Relaxed point defects in Ba7Sr5Mo4N16 (P21)

Each is one defect in a periodic cell, named by the atoms that it adds and removes. Nearby atoms may have rearranged, and its site needn't be the most stable one. Unless it was free, the lattice is the bulk crystal's, which may come from another functional.

Ir in place of one Mo atom (Ba14IrMo7N32Sr10, charge -3), loosely relaxed in r2SCAN:
64
Lattice="10.0159 0 0.0034 0 10.6126 0 -0.0253 0 12.0148" pbc="T T T"
N 1.721 1.22 0.12
N 6.794 9.874 0.145
N 9.297 2.993 0.333
N 4.337 8.108 0.382
Sr 7.127 1.563 1.211
Sr 2.204 9.516 1.207
Mo 0.413 1.869 1.307
Mo 5.503 9.221 1.34
Ba 0.512 5.346 1.446
Ba 5.63 5.818 1.36
Sr 8.769 8.621 1.654
Ba 3.721 2.63 1.793
N 4.533 0.02 2.052
N 9.395 0.513 2.06
N 1.194 2.866 2.651
N 6.33 8.214 2.66
N 1.107 8.356 3.006
N 6.236 2.737 3.29
N 4.37 5.146 3.655
N 9.652 5.559 4.019
Ir 0.07 7.368 4.248
Ba 8.732 3.151 4.265
Ba 0.48 0.053 4.53
Mo 5.399 3.85 4.53
Ba 3.347 7.64 4.491
Ba 5.522 0.332 4.558
Sr 7.119 6.934 4.737
Sr 2.078 4.335 4.816
N 4.288 2.754 5.546
N 9.216 8.337 5.619
N 6.688 4.567 5.658
N 3.216 9.899 6.23
N 8.229 1.196 6.303
N 0.709 2.842 6.363
N 2.228 6.144 6.531
N 5.718 8.184 6.473
Sr 2.814 1.61 7.246
Ba 9.834 5.387 7.307
Sr 7.847 9.506 7.265
Mo 9.567 1.863 7.438
Ba 4.527 5.764 7.441
Mo 4.541 9.284 7.416
Ba 6.272 2.64 7.72
Ba 1.27 8.424 7.667
N 5.523 0.073 8.15
N 0.548 0.517 8.231
N 8.818 2.963 8.745
N 3.769 8.361 8.823
N 3.634 2.879 9.337
N 8.764 8.188 9.325
N 5.461 5.307 10.008
N 0.476 5.72 10.015
Ba 6.237 7.923 10.224
Sr 1.229 3.25 10.341
Ba 9.442 0.004 10.593
Ba 4.321 0.44 10.575
Mo 4.454 3.899 10.667
Sr 7.822 4.255 10.722
Sr 2.809 6.859 10.717
Mo 9.534 7.161 10.678
N 5.635 2.791 11.594
N 0.698 8.275 11.598
N 3.136 4.541 11.823
N 8.213 6.559 11.868

Ir in place of one Mo atom (Ba14IrMo7N32Sr10, charge -1), loosely relaxed in r2SCAN:
64
Lattice="10.0159 0 0.0034 0 10.6126 0 -0.0253 0 12.0148" pbc="T T T"
N 1.772 1.305 0.138
N 6.725 9.925 0.144
N 9.332 3.024 0.335
N 4.26 8.162 0.379
Sr 7.192 1.599 1.208
Sr 2.1 9.556 1.219
Mo 0.466 1.944 1.316
Ba 5.605 5.858 1.328
Mo 5.438 9.263 1.339
Ba 0.734 5.457 1.367
Sr 8.689 8.619 1.612
Ba 3.801 2.642 1.761
N 9.487 0.531 2.023
N 4.469 0.028 2.114
N 1.237 3.006 2.65
N 6.277 8.228 2.632
N 0.977 8.158 2.894
N 6.427 2.77 3.334
N 4.521 5.131 3.738
Ba 3.377 7.65 4.248
Ba 8.902 3.27 4.364
Ir 0.124 7.346 4.414
Ba 0.447 10.568 4.54
Ba 5.601 0.345 4.57
Mo 5.585 3.849 4.585
Sr 7.04 6.999 4.731
Sr 2.337 3.917 4.782
N 0.992 5.883 5.237
N 9.015 8.422 5.521
N 4.474 2.731 5.602
N 6.875 4.597 5.711
N 3.079 9.811 6.137
N 1.995 6.066 6.173
N 8.253 1.199 6.285
N 0.76 2.795 6.42
N 5.573 8.127 6.391
Sr 2.86 1.51 7.295
Mo 4.389 9.203 7.33
Sr 7.708 9.51 7.26
Ba 4.366 5.731 7.386
Mo 9.591 1.81 7.452
Ba 9.546 5.274 7.453
Ba 1.089 8.431 7.618
Ba 6.274 2.598 7.779
N 5.332 0.02 8.091
N 0.554 0.451 8.241
N 3.614 8.173 8.667
N 8.835 2.912 8.768
N 3.617 2.911 9.335
N 8.672 8.176 9.285
N 5.486 5.296 9.873
N 0.431 5.75 10.008
Ba 6.15 7.932 10.198
Sr 1.228 3.269 10.342
Ba 9.402 0.043 10.603
Ba 4.296 0.5 10.605
Mo 4.461 3.951 10.63
Sr 2.741 6.933 10.712
Mo 9.466 7.194 10.659
Sr 7.827 4.265 10.752
N 0.618 8.336 11.547
N 5.637 2.852 11.586
N 3.17 4.636 11.81
N 8.167 6.595 11.873

Ir in place of one Mo atom (Ba14IrMo7N32Sr10, charge +3), loosely relaxed in r2SCAN:
64
Lattice="10.0159 0 0.0034 0 10.6126 0 -0.0253 0 12.0148" pbc="T T T"
N 1.803 1.219 0.201
N 6.664 9.933 0.252
N 9.329 2.847 0.381
N 4.246 8.109 0.467
Ba 0.74 5.135 1.058
Sr 2.118 9.536 1.183
Sr 7.192 1.598 1.256
Mo 0.489 1.806 1.383
Ba 5.584 5.755 1.37
Mo 5.404 9.212 1.433
Sr 8.577 8.612 1.508
Ba 3.804 2.526 1.78
N 9.605 0.349 2.132
N 4.35 10.472 2.313
N 1.232 2.881 2.737
N 6.311 8.151 2.676
N 0.168 7.001 2.95
N 0.985 8.026 3.145
N 6.324 2.853 3.342
N 4.538 5.324 3.911
Ba 3.771 7.927 4.176
Ba 8.808 3.133 4.362
Ba 0.67 0.129 4.64
Ba 5.603 0.466 4.647
Mo 5.547 3.933 4.639
Sr 2.274 4.081 4.759
Sr 7.078 6.929 4.755
Ir 0.442 7.268 4.861
N 4.384 2.859 5.629
N 6.907 4.592 5.756
N 9.234 8.096 5.842
N 1.558 6.333 5.869
N 3.125 9.824 6.181
N 8.416 1.086 6.261
N 5.629 8.133 6.343
N 0.762 2.926 6.451
Sr 2.917 1.576 7.309
Mo 4.442 9.184 7.341
Sr 7.697 9.509 7.362
Mo 9.652 1.846 7.477
Ba 4.452 5.71 7.452
Ba 9.391 5.297 7.605
Ba 6.281 2.578 7.819
Ba 1.171 8.644 7.961
N 5.413 10.584 8.093
N 0.692 0.61 8.368
N 3.681 8.103 8.651
N 8.804 2.897 8.75
N 3.674 2.854 9.348
N 8.691 8.148 9.313
N 5.5 5.25 9.856
N 0.399 5.662 10.082
Sr 1.277 3.104 10.283
Ba 6.152 7.885 10.275
Ba 4.367 0.46 10.607
Mo 4.488 3.899 10.643
Ba 9.36 0.076 10.664
Mo 9.455 7.152 10.698
Sr 7.826 4.194 10.797
Sr 2.78 6.865 10.758
N 5.658 2.811 11.612
N 0.604 8.283 11.618
N 3.177 4.561 11.813
N 8.127 6.572 11.864

Ir in place of one Mo atom (Ba14IrMo7N32Sr10, charge -2, atomic moments summing to 0.8 μB), relaxed in r2SCAN:
64
Lattice="10.0159 0 0.0034 0 10.6126 0 -0.0253 0 12.0148" pbc="T T T"
N 1.709 1.206 0.124
N 6.764 9.877 0.15
N 9.303 3.003 0.338
N 4.306 8.113 0.392
Sr 7.123 1.569 1.196
Sr 2.183 9.52 1.214
Mo 0.41 1.866 1.313
Ba 5.601 5.822 1.331
Mo 5.477 9.22 1.347
Ba 0.602 5.306 1.352
Sr 8.733 8.637 1.622
Ba 3.725 2.61 1.791
N 4.501 0.004 2.079
N 9.381 0.525 2.073
N 1.2 2.864 2.654
N 6.321 8.205 2.65
N 1.047 8.404 3.072
N 6.249 2.747 3.283
N 4.397 5.168 3.664
N 9.782 5.537 4.012
Ir 0.016 7.317 4.222
Ba 8.731 3.098 4.268
Ba 0.524 0.054 4.541
Mo 5.426 3.865 4.526
Ba 3.352 7.644 4.483
Ba 5.516 0.352 4.564
Sr 7.047 6.963 4.739
Sr 2.125 4.296 4.821
N 4.308 2.784 5.554
N 6.735 4.583 5.633
N 9.22 8.344 5.565
N 3.196 9.897 6.219
N 8.238 1.193 6.29
N 0.709 2.854 6.366
N 2.218 6.181 6.482
N 5.704 8.192 6.457
Sr 2.822 1.613 7.25
Ba 9.839 5.375 7.332
Sr 7.835 9.514 7.264
Mo 9.57 1.864 7.434
Ba 4.505 5.763 7.441
Mo 4.526 9.292 7.403
Ba 6.273 2.649 7.723
Ba 1.27 8.432 7.696
N 5.508 0.084 8.124
N 0.552 0.518 8.224
N 8.823 2.961 8.743
N 3.757 8.372 8.813
N 3.622 2.892 9.334
N 8.759 8.183 9.313
N 5.426 5.326 10.019
N 0.472 5.72 10.021
Ba 6.226 7.929 10.224
Sr 1.216 3.23 10.325
Ba 9.443 0.01 10.587
Ba 4.314 0.45 10.571
Mo 4.43 3.909 10.671
Sr 7.807 4.255 10.724
Sr 2.808 6.868 10.707
Mo 9.523 7.161 10.676
N 5.619 2.808 11.594
N 0.68 8.275 11.607
N 3.106 4.544 11.835
N 8.205 6.559 11.866

Ir in place of one Mo atom (Ba14IrMo7N32Sr10, atomic moments summing to 0.8 μB), loosely relaxed in r2SCAN:
64
Lattice="10.0159 0 0.0034 0 10.6126 0 -0.0253 0 12.0148" pbc="T T T"
N 1.761 1.295 0.136
N 6.709 9.932 0.168
N 9.329 3.015 0.339
N 4.251 8.156 0.387
Sr 7.188 1.609 1.202
Sr 2.108 9.571 1.184
Mo 0.463 1.935 1.319
Ba 0.746 5.408 1.314
Ba 5.598 5.842 1.313
Mo 5.419 9.259 1.353
Sr 8.651 8.639 1.575
Ba 3.801 2.623 1.756
N 4.423 -0.001 2.141
N 9.493 0.526 2.057
N 1.24 3.001 2.648
N 6.27 8.22 2.637
N 0.981 8.099 2.881
N 6.398 2.777 3.325
N 4.549 5.185 3.771
Ba 3.428 7.684 4.231
Ba 8.877 3.233 4.341
Ir 0.13 7.412 4.39
Ba 0.458 0.003 4.563
Ba 5.585 0.366 4.577
Mo 5.582 3.859 4.59
Sr 6.968 6.969 4.729
Sr 2.334 3.947 4.772
N 1.012 5.941 5.226
N 4.459 2.757 5.607
N 9.005 8.299 5.567
N 6.896 4.587 5.702
N 3.078 9.821 6.129
N 1.992 6.122 6.16
N 8.272 1.178 6.258
N 0.753 2.811 6.399
N 5.573 8.132 6.385
Sr 2.86 1.53 7.291
Mo 4.387 9.209 7.324
Sr 7.691 9.517 7.282
Mo 9.591 1.822 7.437
Ba 9.518 5.296 7.435
Ba 4.363 5.729 7.395
Ba 1.111 8.463 7.664
Ba 6.27 2.6 7.776
N 5.344 0.015 8.078
N 0.56 0.472 8.231
N 8.826 2.919 8.747
N 3.615 8.182 8.664
N 3.619 2.916 9.328
N 8.673 8.192 9.29
N 5.465 5.306 9.883
N 0.419 5.748 10.009
Ba 6.146 7.935 10.213
Sr 1.224 3.259 10.322
Ba 9.405 0.057 10.593
Ba 4.301 0.5 10.593
Mo 4.449 3.951 10.633
Sr 7.818 4.263 10.747
Sr 2.743 6.929 10.711
Mo 9.455 7.196 10.66
N 5.627 2.851 11.583
N 0.607 8.332 11.562
N 3.147 4.627 11.812
N 8.155 6.597 11.869

Ir in place of one Mo atom (Ba14IrMo7N32Sr10, charge +2, atomic moments summing to 0.8 μB), loosely relaxed in r2SCAN:
64
Lattice="10.0159 0 0.0034 0 10.6126 0 -0.0253 0 12.0148" pbc="T T T"
N 1.781 1.22 0.169
N 6.761 9.894 0.23
N 9.348 2.945 0.385
N 4.302 8.111 0.438
Sr 7.185 1.586 1.237
Sr 2.15 9.529 1.21
Ba 0.631 5.271 1.294
Mo 0.476 1.835 1.354
Ba 5.613 5.746 1.374
Mo 5.48 9.2 1.401
Sr 8.674 8.567 1.582
Ba 3.798 2.549 1.776
N 9.532 0.405 2.081
N 4.444 10.503 2.234
N 1.256 2.852 2.715
N 6.351 8.137 2.666
N 1.138 8.206 3.245
N 6.276 2.849 3.332
N 9.509 5.826 3.818
N 4.459 5.29 3.851
Ba 3.786 7.922 4.181
Ba 8.766 3.157 4.273
Ba 0.611 0.115 4.557
Ba 5.577 0.466 4.625
Mo 5.469 3.923 4.619
Ir 0.422 7.188 4.568
Sr 2.182 4.145 4.728
Sr 7.131 6.88 4.728
N 4.303 2.849 5.602
N 9.329 8.253 5.569
N 1.661 6.528 5.726
N 6.791 4.581 5.779
N 8.314 1.158 6.237
N 3.202 9.852 6.192
N 0.71 2.949 6.424
N 5.685 8.122 6.37
Sr 2.851 1.575 7.286
Sr 7.779 9.499 7.283
Mo 9.594 1.854 7.433
Ba 4.465 5.719 7.44
Mo 4.503 9.187 7.357
Ba 9.406 5.274 7.535
Ba 6.251 2.562 7.81
Ba 1.197 8.555 7.788
N 5.502 10.544 8.15
N 0.596 0.522 8.223
N 3.69 8.103 8.635
N 8.789 2.906 8.738
N 3.646 2.851 9.34
N 8.736 8.165 9.293
N 5.487 5.26 9.861
N 0.448 5.702 9.986
Ba 6.191 7.905 10.245
Sr 1.261 3.194 10.325
Ba 9.424 0.038 10.616
Ba 4.363 0.459 10.608
Mo 4.471 3.9 10.63
Sr 2.806 6.867 10.748
Mo 9.5 7.152 10.666
Sr 7.82 4.2 10.775
N 5.65 2.81 11.59
N 0.644 8.249 11.636
N 3.164 4.556 11.808
N 8.185 6.549 11.846

Ir in place of one Mo atom (Ba14IrMo7N32Sr10, charge +1, atomic moments summing to 1.5 μB), loosely relaxed in r2SCAN:
64
Lattice="10.0159 0 0.0034 0 10.6126 0 -0.0253 0 12.0148" pbc="T T T"
N 1.803 1.244 0.158
N 6.769 9.899 0.198
N 9.336 2.956 0.344
N 4.331 8.106 0.433
Sr 7.198 1.576 1.241
Mo 0.477 1.863 1.323
Sr 2.151 9.511 1.263
Ba 0.526 5.347 1.425
Ba 5.679 5.768 1.423
Mo 5.503 9.209 1.392
Sr 8.734 8.557 1.665
Ba 3.791 2.559 1.812
N 9.508 0.444 2.041
N 4.482 10.542 2.197
N 1.251 2.894 2.666
N 6.368 8.155 2.655
N 6.289 2.826 3.323
N 1.186 8.234 3.259
N 4.48 5.264 3.823
N 9.442 5.807 3.827
Ba 3.735 7.905 4.21
Ba 8.787 3.201 4.28
Ba 5.593 0.441 4.619
Mo 5.472 3.901 4.614
Mo 0.423 7.176 4.586
Ba 0.508 10.611 4.556
Sr 2.164 4.193 4.733
Sr 7.173 6.885 4.748
N 4.301 2.82 5.59
N 9.29 8.252 5.594
N 1.745 6.509 5.744
N 6.753 4.571 5.796
N 3.247 9.891 6.232
N 8.27 1.196 6.299
N 0.719 2.944 6.432
N 5.686 8.123 6.431
Sr 2.833 1.572 7.261
Ba 4.363 5.774 7.34
Sr 7.826 9.488 7.276
Mo 9.589 1.873 7.449
Ba 9.483 5.319 7.444
Mo 4.523 9.208 7.41
Ba 1.21 8.531 7.744
Ba 6.268 2.577 7.78
N 0.585 0.533 8.234
N 5.514 10.559 8.224
N 3.705 8.123 8.692
N 8.805 2.946 8.76
N 3.621 2.867 9.334
N 8.753 8.178 9.331
N 5.457 5.246 9.858
N 0.493 5.726 9.961
Ba 6.224 7.925 10.247
Sr 1.202 3.223 10.331
Ba 9.439 0.014 10.624
Ba 4.317 0.421 10.627
Ir 4.451 3.9 10.627
Mo 9.521 7.145 10.674
Sr 7.83 4.206 10.756
Sr 2.798 6.898 10.766
N 5.652 2.809 11.573
N 0.657 8.24 11.65
N 3.192 4.558 11.816
N 8.194 6.524 11.845
